Relaxed structures: Im-3m Ta(110) on Ibam SiSe2(010)

9 cells of Ta(110) on 2 of SiSe2(010), with [1-1-1] along [101]; the film is strained by +4.2% and −2.3% in the plane and −1.1% along its normal. The learned potential PET-MAD placed the film on the substrate, for up to three pairs of terminations. DFT then relaxed up to 6 Å on each side of the interface, with the rest of the substrate held and the rest of the film rigid, and the same atoms of each slab alone.

The interface (Se32Si16Ta45), relaxed in r2SCAN+rVV10:
93
Lattice="5.8508 6.0077 0 -5.8508 6.0077 0 0 0 40.96" pbc="T T F"
Se -0.002 4.267 6.736
Se -2.926 7.778 6.726
Se 2.925 7.778 6.726
Se -0.002 10.275 6.736
Si -1.464 3.014 7.956
Si 1.46 3.014 7.953
Si -1.464 9.022 7.956
Si 1.459 9.021 7.953
Se 0 1.739 9.156
Se -2.929 4.278 9.165
Se 2.922 4.278 9.165
Se 0 7.747 9.156
Se 0 4.725 11.619
Se -2.925 7.29 11.619
Se 2.925 7.29 11.619
Se 0 10.733 11.619
Si -4.388 6.008 12.816
Si -1.463 6.008 12.816
Si 1.463 6.008 12.816
Si 4.388 6.008 12.816
Se 0 1.283 14.012
Se -2.925 4.725 14.012
Se 2.925 4.725 14.012
Se 0 7.29 14.012
Se 0 4.287 16.44
Se -2.925 7.729 16.44
Se 2.925 7.729 16.44
Se 0 10.294 16.44
Si -1.463 3.004 17.636
Si 1.463 3.004 17.636
Si -1.463 9.012 17.636
Si 1.463 9.012 17.636
Se 0 1.721 18.832
Se -2.925 4.287 18.832
Se 2.925 4.287 18.832
Se 0 7.729 18.832
Se -0.162 5.251 21.13
Se 3.065 6.809 21.209
Se 0.196 11.123 21.172
Si 1.271 6.517 22.66
Si 4.477 5.911 22.806
Se -0.328 8.309 22.863
Se 2.548 3.934 23.038
Se -2.857 6.511 23.098
Se 0.178 1.965 23.153
Si -0.711 5.058 23.287
Si 0.668 10.578 23.301
Se -2.819 3.107 23.399
Ta 2.058 2.175 25.008
Ta 1.311 5.388 24.995
Ta -0.021 0.209 25.127
Ta 4.001 4.2 25.092
Ta -1.196 6.913 25.116
Ta -0.686 3.407 25.154
Ta -3.253 4.954 25.157
Ta 3.208 7.346 25.213
Ta 0.778 8.817 25.205
Ta 1.652 3.773 27.413
Ta -0.972 5.139 27.449
Ta 0.996 7.103 27.435
Ta -1.589 8.481 27.444
Ta -0.312 1.795 27.471
Ta -2.915 3.126 27.48
Ta 3.574 5.768 27.483
Ta -3.557 6.501 27.455
Ta 0.359 10.482 27.479
Ta 0.011 0.112 29.74
Ta 1.961 2.114 29.74
Ta -0.639 3.449 29.74
Ta 3.911 4.117 29.74
Ta -3.24 4.784 29.74
Ta 1.311 5.452 29.74
Ta -1.289 6.787 29.74
Ta 3.261 7.455 29.74
Ta 0.661 8.79 29.74
Ta -0.311 1.78 32.08
Ta -2.911 3.116 32.08
Ta 1.64 3.783 32.08
Ta -0.961 5.118 32.08
Ta 3.59 5.786 32.08
Ta -3.561 6.453 32.08
Ta 0.99 7.121 32.08
Ta -1.611 8.456 32.08
Ta 0.339 10.458 32.08
Ta 0.021 0.113 34.253
Ta 1.971 2.115 34.253
Ta -0.629 3.45 34.253
Ta 3.921 4.118 34.253
Ta -3.23 4.785 34.253
Ta 1.321 5.453 34.253
Ta -1.28 6.788 34.253
Ta 3.271 7.456 34.253
Ta 0.671 8.791 34.253

The strained slab of Im-3m Ta(110) alone (Ta45), relaxed in r2SCAN+rVV10:
45
Lattice="5.8508 6.0077 0 -5.8508 6.0077 0 0 0 22.4" pbc="T T F"
Ta 0.117 0.18 6.685
Ta 2.066 2.184 6.684
Ta -0.534 3.519 6.685
Ta 4.017 4.186 6.685
Ta -3.134 4.854 6.684
Ta 1.417 5.521 6.685
Ta -1.184 6.856 6.685
Ta 3.367 7.523 6.684
Ta 0.767 8.858 6.685
Ta -0.209 1.849 8.898
Ta -2.809 3.184 8.898
Ta 1.741 3.852 8.898
Ta -0.859 5.187 8.898
Ta 3.692 5.854 8.898
Ta -3.459 6.522 8.898
Ta 1.091 7.189 8.898
Ta -1.509 8.525 8.898
Ta 0.441 10.527 8.898
Ta 0.116 0.18 11.201
Ta 2.066 2.183 11.201
Ta -0.534 3.518 11.201
Ta 4.016 4.185 11.201
Ta -3.135 4.853 11.201
Ta 1.416 5.52 11.201
Ta -1.185 6.856 11.201
Ta 3.366 7.523 11.201
Ta 0.766 8.858 11.201
Ta -0.206 1.849 13.541
Ta -2.806 3.184 13.541
Ta 1.744 3.852 13.541
Ta -0.856 5.187 13.541
Ta 3.695 5.854 13.541
Ta -3.456 6.522 13.541
Ta 1.094 7.189 13.541
Ta -1.506 8.524 13.541
Ta 0.444 10.527 13.541
Ta 0.126 0.181 15.714
Ta 2.076 2.184 15.714
Ta -0.525 3.519 15.714
Ta 4.026 4.187 15.714
Ta -3.125 4.854 15.714
Ta 1.426 5.522 15.714
Ta -1.175 6.857 15.714
Ta 3.376 7.524 15.714
Ta 0.776 8.859 15.714
